Relaxed structures from a DFT study of an O vacancy holding one H in amorphous Ga-Zn oxide (Ga:Zn = 2:1)

They can include metastable forms and reference structures, such as a clean host or a free molecule. Learned potentials proposed many of the starting structures, and made any amorphous part.

A periodic cell (Ga48HO95Zn24, charge +1), relaxed in HSE06:
168
Lattice="12.9038 0 0 0 12.9038 0 0 0 12.9038" pbc="T T T"
O 6.667 6.352 0.012
Zn 2.452 4.736 0.147
O 8.98 0.185 0.237
Ga 5.558 2.689 0.17
O 10.855 2.652 0.199
Ga 12.162 10.875 0.2
O 9.334 5.079 0.335
O 5.795 0.733 0.411
Ga 9.075 3.252 0.364
O 0.658 3.94 0.464
Ga 4.817 9.39 0.497
O 4.334 11.129 0.599
O 3.725 3.126 0.745
O 1.85 0.755 1.059
O 11.508 12.418 1.083
O 11.832 6.377 1.176
O 11.793 9.224 1.158
O 6.479 9.007 1.278
O 9.159 10.42 1.333
Ga 1.988 7.808 1.603
Ga 9.716 12.134 1.623
Ga 5.254 12.301 1.643
Ga 6.996 7.204 1.651
O 8.806 7.375 1.672
O 3.734 8.443 1.677
O 2.041 5.982 1.79
Ga 10.113 6.123 1.815
Zn 12.898 0.661 1.98
O 5.937 3.149 1.967
Zn 0.256 5.091 1.968
O 8.925 2.57 2.082
Ga 7.64 10.047 2.221
O 6.849 11.737 2.42
Ga 4.149 3.367 2.52
Zn 10.675 3.005 2.656
Ga 2.568 0.578 2.767
O 12.29 2.218 3.005
Ga 7.425 2.956 3.043
O 1.01 8.564 2.985
Ga 12.14 9.059 2.988
O 10.294 4.877 3.135
O 5.953 6.95 3.096
O 4.085 12.489 3.055
Ga 4.574 8.119 3.327
O 9.419 12.355 3.388
O 1.022 12.757 3.419
O 3.136 2.191 3.516
O 4.097 4.745 3.633
O 10.983 7.788 3.692
O 7.552 4.542 3.897
O 0.569 4.711 3.895
Zn 2.396 5.64 3.872
O 8.089 9.399 3.894
Ga 7.678 12.635 3.875
O 7.088 1.427 4.019
O 5.117 9.74 4.022
O 11.941 10.621 3.983
Zn 5.798 5.337 4.321
O 3.194 7.445 4.306
Ga 0.175 2.972 4.492
Zn 3.793 11.174 4.557
Ga 9.222 5.097 4.71
Zn 12.212 6.321 4.719
Ga 9.468 8.263 4.657
O 1.919 10.545 4.808
Zn 10.269 11.142 4.801
Ga 0.436 11.652 4.75
Ga 1.791 8.662 4.88
O 8.509 6.786 5.036
Ga 6.643 9.899 5.031
O 7.172 11.626 5.335
O 1.325 1.827 5.423
Ga 3.057 2.363 5.429
O 0.765 7.236 5.424
Zn 6.171 1.767 5.657
O 10.867 5.489 5.714
O 4.316 1.199 5.97
O 12.073 2.794 6.04
O 9.136 3.635 6.015
O 9.916 9.418 6.032
O 5.271 6.142 6.098
O 9.619 12.312 6.148
O 6.218 3.553 6.237
O 3.015 4.008 6.217
O 12.565 12.536 6.216
Zn 7.065 6.87 6.301
Zn 3.687 7.123 6.437
O 6.62 8.764 6.443
O 4.442 11.305 6.456
O 2.788 8.805 6.564
Ga 10.851 3.949 6.702
Ga 0.261 1.339 6.941
Zn 4.812 4.466 7.097
Ga 7.989 12.24 7.066
O 6.697 0.643 7.183
Ga 7.727 3.835 7.173
Ga 4.936 0.005 7.253
O 12.697 9.052 7.261
Zn 0.817 7.43 7.438
Ga 10.899 12.552 7.416
Ga 10.944 9.308 7.549
Ga 3.373 10.213 7.507
O 7.625 5.622 7.694
O 2.421 6.411 7.711
Ga 2.314 4.638 7.839
O 11.594 1.198 8.105
Ga 6.402 9.326 8.14
O 7.136 10.996 8.248
O 1.486 1.265 8.338
O 11.28 11.016 8.394
O 2.113 11.145 8.401
O 0.758 4.043 8.546
O 10.808 4.245 8.502
Zn 0.418 10.38 8.503
O 9.084 12.861 8.563
O 4.653 9.395 8.725
O 7.907 3.017 8.777
O 3.851 4.086 8.777
O 4.439 0.062 8.968
O 12.625 6.756 9.072
Ga 12.296 5.011 9.233
O 7.377 8.114 9.201
O 10.441 8.486 9.199
Ga 7.185 6.199 9.338
Zn 2.497 12.798 9.292
Ga 8.384 1.391 9.415
Zn 1.429 2.568 9.73
Zn 9.36 3.995 9.789
Ga 11.412 1.455 9.885
O 5.613 5.904 10.126
Ga 8.859 8.751 10.117
Ga 7.283 11.503 10.054
O 0.375 9.296 10.174
Ga 11.976 7.99 10.293
Zn 10.584 11.25 10.257
Zn 4.732 1.064 10.519
O 9.761 2.159 10.458
O 8.491 5.558 10.477
Ga 4.583 9.807 10.529
O 8.767 10.532 10.486
O 7.26 0.415 10.611
Ga 4.047 4.159 10.6
O 12.67 2.41 10.795
O 11.405 12.847 10.899
O 5.933 10.857 11.02
O 11.678 4.877 11.073
O 2.953 0.47 11.238
O 2.411 3.365 11.157
O 2.993 10.313 11.177
O 5.173 2.78 11.252
H 11.567 5.747 11.483
Ga 1.443 9.526 11.614
Ga 5.2 6.624 11.736
O 8.974 7.936 11.766
O 4.825 8.416 11.829
O 11.079 10.202 11.824
O 3.821 5.478 11.937
Ga 12.282 3.479 12.209
Ga 8.391 6.239 12.166
Ga 7.442 0.791 12.429
Zn 10.703 0.799 12.414
Zn 2.447 1.937 12.514
O 7.526 2.654 12.524
Zn 2.728 11.921 12.493
O 1.006 10.945 12.745
Ga 12.247 7.718 12.832
O 1.231 8.077 12.819
Zn 9.748 9.269 12.881

A periodic cell (Ga48HO95Zn24, charge +1), relaxed in r2SCAN:
168
Lattice="12.9038 0 0 0 12.9038 0 0 0 12.9038" pbc="T T T"
Zn 2.446 4.698 0.087
O 8.989 0.286 0.212
Ga 5.531 2.691 0.178
O 10.833 2.698 0.197
Zn 10.02 9.13 0.217
Ga 12.169 10.921 0.341
O 5.769 0.723 0.375
Ga 9.05 3.272 0.387
O 9.366 5.095 0.381
O 0.664 3.745 0.54
Ga 4.755 9.346 0.468
O 4.3 11.099 0.579
O 3.705 3.066 0.775
O 1.781 0.759 1.083
O 8.93 10.502 1.056
O 11.482 12.551 1.091
O 11.993 6.198 1.166
O 6.399 8.979 1.284
O 11.514 9.629 1.49
Ga 9.681 12.094 1.53
Ga 7.064 7.222 1.648
Ga 1.865 7.82 1.576
O 3.647 8.409 1.639
Ga 5.202 12.309 1.606
O 8.898 7.42 1.682
O 1.971 5.982 1.784
Ga 10.236 6.154 1.804
Zn 12.853 0.774 2.007
O 5.936 3.113 1.998
O 8.94 2.592 2.115
Zn 0.297 4.838 2.098
Ga 7.568 10.093 2.134
O 6.768 11.759 2.434
Ga 4.148 3.346 2.542
Zn 10.669 3.053 2.694
Ga 2.516 0.59 2.777
O 1.024 8.697 2.96
O 4.048 12.511 3.035
O 12.328 2.359 3.052
Ga 7.432 2.961 3.075
O 5.963 6.938 3.064
Ga 12.142 9.146 3.105
O 10.372 4.94 3.184
Ga 4.56 8.102 3.264
O 9.383 12.288 3.319
O 3.083 2.209 3.539
O 0.951 12.826 3.461
O 4.134 4.762 3.618
O 10.981 7.778 3.648
Zn 2.448 5.65 3.815
O 8.021 9.395 3.799
O 7.6 4.556 3.912
Ga 7.657 12.629 3.858
O 0.629 4.766 4.023
O 5.07 9.721 4.019
O 7.123 1.435 4.074
Zn 5.843 5.338 4.315
O 3.171 7.461 4.295
O 11.999 10.611 4.252
Ga 9.421 8.289 4.519
Ga 0.195 3.022 4.602
Zn 3.827 11.228 4.554
Ga 9.268 5.129 4.747
Zn 12.188 6.345 4.687
Ga 1.804 8.755 4.807
Zn 10.265 11.234 4.76
Ga 0.46 11.747 4.848
O 1.96 10.641 4.861
O 8.511 6.814 5.008
Ga 6.62 9.89 5.002
O 7.139 11.626 5.328
Ga 3.061 2.333 5.449
O 0.575 7.513 5.371
O 1.315 1.824 5.509
Zn 6.16 1.774 5.688
O 10.887 5.572 5.792
O 9.814 9.507 5.89
O 4.314 1.139 5.952
O 12.086 2.887 6.131
O 9.186 3.693 6.081
O 5.292 6.162 6.074
O 9.582 12.375 6.122
O 6.211 3.586 6.199
O 3.054 3.977 6.222
Zn 7.079 6.899 6.28
O 12.559 12.584 6.328
Zn 3.722 7.162 6.369
O 6.627 8.782 6.449
O 4.447 11.268 6.465
O 2.691 8.782 6.576
Ga 10.887 4.064 6.834
Ga 0.228 1.398 7.03
Ga 7.946 12.247 7.047
Zn 4.82 4.506 7.105
O 6.666 0.66 7.229
Ga 7.714 3.886 7.157
Zn 0.888 7.377 7.276
Ga 4.918 12.876 7.278
Ga 10.735 9.477 7.428
Ga 3.329 10.198 7.491
Ga 10.794 12.671 7.454
O 2.462 6.362 7.584
O 12.493 8.909 7.615
O 7.646 5.678 7.685
Ga 2.319 4.6 7.838
O 11.506 1.317 8.111
Ga 6.38 9.333 8.159
O 7.103 11.014 8.247
O 2.054 11.149 8.368
O 11.212 11.084 8.38
O 9.053 0.009 8.536
O 1.404 1.213 8.458
Zn 0.302 10.586 8.469
O 0.779 4.007 8.553
O 10.824 4.295 8.655
O 4.604 9.363 8.699
O 7.818 3.06 8.77
O 3.87 4.071 8.782
O 12.804 6.586 8.998
O 10.265 8.491 9.001
O 4.398 12.902 8.989
Ga 7.194 6.266 9.332
O 7.362 8.183 9.295
Ga 8.276 1.414 9.383
Ga 12.07 8.154 9.367
Zn 2.468 12.761 9.351
Ga 12.363 4.886 9.513
Zn 1.422 2.562 9.779
Zn 9.268 4.014 9.795
Ga 11.311 1.607 9.884
O 5.6 5.939 10.066
Ga 7.231 11.484 10.071
Ga 8.883 8.807 10.211
O 0.22 9.381 10.172
Zn 10.618 11.322 10.389
O 9.628 2.182 10.478
O 8.489 5.603 10.474
Ga 4.493 9.738 10.517
O 8.786 10.607 10.462
O 7.172 0.414 10.591
Zn 4.756 0.951 10.569
O 12.489 2.801 10.632
Ga 4.093 4.087 10.604
O 11.475 0.076 10.868
O 5.849 10.818 10.987
O 5.179 2.69 11.242
O 2.422 3.33 11.187
O 2.877 10.199 11.17
O 2.934 0.42 11.271
O 11.921 5.294 11.355
Ga 1.256 9.507 11.646
Ga 5.28 6.58 11.734
O 9.236 7.94 11.791
O 4.779 8.354 11.811
H 1.471 5.815 11.901
O 11.116 10.278 11.914
O 4.045 5.3 12.052
Ga 8.525 6.285 12.162
Ga 12.202 3.63 12.252
Ga 7.432 0.828 12.406
Zn 10.75 0.839 12.436
O 7.491 2.696 12.544
Ga 0.113 6.382 12.506
Zn 2.709 11.844 12.477
Zn 2.413 1.904 12.555
O 0.964 8.077 12.828
O 1.01 10.922 12.83
O 6.782 6.415 12.882

A periodic cell (Ga48HO95Zn24, charge +1), relaxed in HSE06:
168
Lattice="12.9038 0 0 0 12.9038 0 0 0 12.9038" pbc="T T T"
Zn 2.444 4.688 0.076
O 8.985 0.279 0.222
Ga 5.531 2.673 0.186
O 10.823 2.701 0.181
Zn 10.03 9.147 0.205
Ga 12.179 10.93 0.34
O 5.777 0.71 0.384
Ga 9.046 3.263 0.386
O 9.356 5.083 0.358
O 0.64 3.784 0.531
Ga 4.763 9.332 0.468
O 4.321 11.086 0.565
O 3.711 3.057 0.778
O 1.755 0.791 1.113
O 8.937 10.498 1.075
O 11.482 12.549 1.096
O 11.973 6.198 1.157
O 6.405 8.979 1.287
O 11.532 9.639 1.486
Ga 9.686 12.09 1.533
Ga 7.06 7.22 1.637
Ga 1.861 7.832 1.578
O 3.642 8.421 1.641
Ga 5.201 12.295 1.605
O 8.89 7.394 1.673
O 1.961 5.997 1.775
Ga 10.216 6.124 1.776
Zn 12.846 0.778 2.036
O 5.931 3.101 2.002
O 8.928 2.601 2.114
Zn 0.288 4.858 2.098
Ga 7.57 10.09 2.14
O 6.764 11.749 2.438
Ga 4.147 3.333 2.542
Zn 10.644 3.051 2.729
Ga 2.514 0.59 2.782
O 5.949 6.938 3.04
O 1.017 8.691 2.968
O 4.033 12.493 3.017
O 12.301 2.357 3.081
Ga 7.424 2.958 3.077
Ga 12.142 9.164 3.105
O 10.347 4.942 3.176
Ga 4.557 8.107 3.26
O 9.374 12.29 3.315
O 3.103 2.195 3.55
O 0.958 12.833 3.481
O 4.121 4.753 3.605
O 10.988 7.81 3.674
Zn 2.445 5.66 3.792
O 8.025 9.391 3.8
O 7.587 4.546 3.923
Ga 7.652 12.626 3.856
O 0.624 4.768 4.017
O 5.077 9.713 4.024
O 7.123 1.431 4.07
O 11.997 10.628 4.247
Zn 5.827 5.348 4.296
O 3.172 7.466 4.29
Ga 9.424 8.294 4.533
Ga 0.185 3.036 4.61
Zn 3.821 11.215 4.55
Ga 9.257 5.136 4.744
Zn 12.18 6.375 4.696
Ga 1.806 8.751 4.814
Zn 10.262 11.245 4.762
O 1.951 10.633 4.861
Ga 0.459 11.746 4.852
O 8.509 6.82 5.007
Ga 6.627 9.886 5.001
O 7.153 11.617 5.323
O 0.591 7.508 5.387
O 1.31 1.848 5.513
Ga 3.056 2.337 5.456
Zn 6.159 1.772 5.687
O 10.881 5.571 5.776
O 9.82 9.512 5.897
O 4.311 1.146 5.951
O 12.089 2.902 6.145
O 9.186 3.707 6.081
O 5.298 6.16 6.064
O 9.585 12.379 6.131
O 6.217 3.571 6.223
O 3.059 3.967 6.248
Zn 7.081 6.902 6.287
O 12.562 12.59 6.327
Zn 3.726 7.16 6.368
O 6.631 8.788 6.45
O 4.436 11.276 6.465
O 2.704 8.787 6.573
Ga 10.883 4.077 6.829
Ga 0.223 1.401 7.027
Ga 7.949 12.249 7.047
Zn 4.824 4.503 7.105
O 6.662 0.645 7.214
Ga 7.719 3.888 7.159
Zn 0.904 7.376 7.287
Ga 4.914 12.882 7.266
Ga 10.739 9.491 7.432
Ga 3.336 10.198 7.494
Ga 10.794 12.676 7.457
O 2.481 6.365 7.596
O 12.491 8.919 7.614
O 7.646 5.677 7.688
Ga 2.336 4.609 7.857
O 11.506 1.315 8.113
Ga 6.391 9.339 8.156
O 7.119 11.013 8.248
O 2.063 11.137 8.38
O 11.214 11.091 8.377
O 9.05 0.017 8.533
O 1.39 1.225 8.457
Zn 0.309 10.577 8.481
O 0.797 4.035 8.581
O 10.831 4.315 8.647
O 4.617 9.362 8.693
O 7.833 3.051 8.761
O 3.877 4.08 8.802
O 4.39 0.031 8.97
O 12.798 6.599 8.986
O 10.27 8.505 9.001
Ga 7.208 6.28 9.328
O 7.381 8.193 9.281
Zn 2.47 12.777 9.322
Ga 8.283 1.414 9.392
Ga 12.066 8.16 9.354
Ga 12.364 4.907 9.507
Zn 1.396 2.573 9.784
Zn 9.271 4.02 9.778
Ga 11.305 1.607 9.883
O 5.614 5.978 10.05
Ga 7.237 11.48 10.069
Ga 8.888 8.811 10.21
O 0.212 9.371 10.178
Zn 10.618 11.326 10.389
O 9.629 2.19 10.472
O 8.493 5.609 10.47
Ga 4.503 9.706 10.512
O 8.785 10.604 10.468
O 7.189 0.404 10.599
Zn 4.752 0.932 10.577
O 12.476 2.796 10.636
Ga 4.078 4.053 10.618
O 11.46 0.084 10.869
O 5.84 10.814 10.956
O 2.42 3.301 11.202
O 2.884 10.141 11.172
O 2.938 0.397 11.275
O 5.177 2.672 11.254
O 11.936 5.3 11.347
Ga 1.25 9.486 11.646
Ga 5.283 6.567 11.722
O 9.236 7.942 11.788
O 4.8 8.344 11.817
H 1.481 5.832 11.877
O 11.124 10.293 11.917
O 4.051 5.288 12.035
Ga 12.188 3.635 12.243
Ga 8.521 6.29 12.155
Ga 7.434 0.82 12.411
Zn 10.746 0.835 12.444
Zn 2.735 11.79 12.433
Ga 0.123 6.366 12.518
Zn 2.423 1.873 12.564
O 7.487 2.681 12.554
O 0.961 8.067 12.832
O 1.014 10.914 12.811
O 6.783 6.417 12.873
